Relaxed crystal structures

Ba3SbN (P63/mmc), relaxed in r2SCANh:
{"group": "P6_3/mmc", "cell": {"a": 7.595, "c": 6.666}, "sites": [["Ba", "6h", 0.8411, 0.6822, 0.25], ["Sb", "2c", "1/3", "2/3", 0.25], ["N", "2a", 0, 0, 0]]}
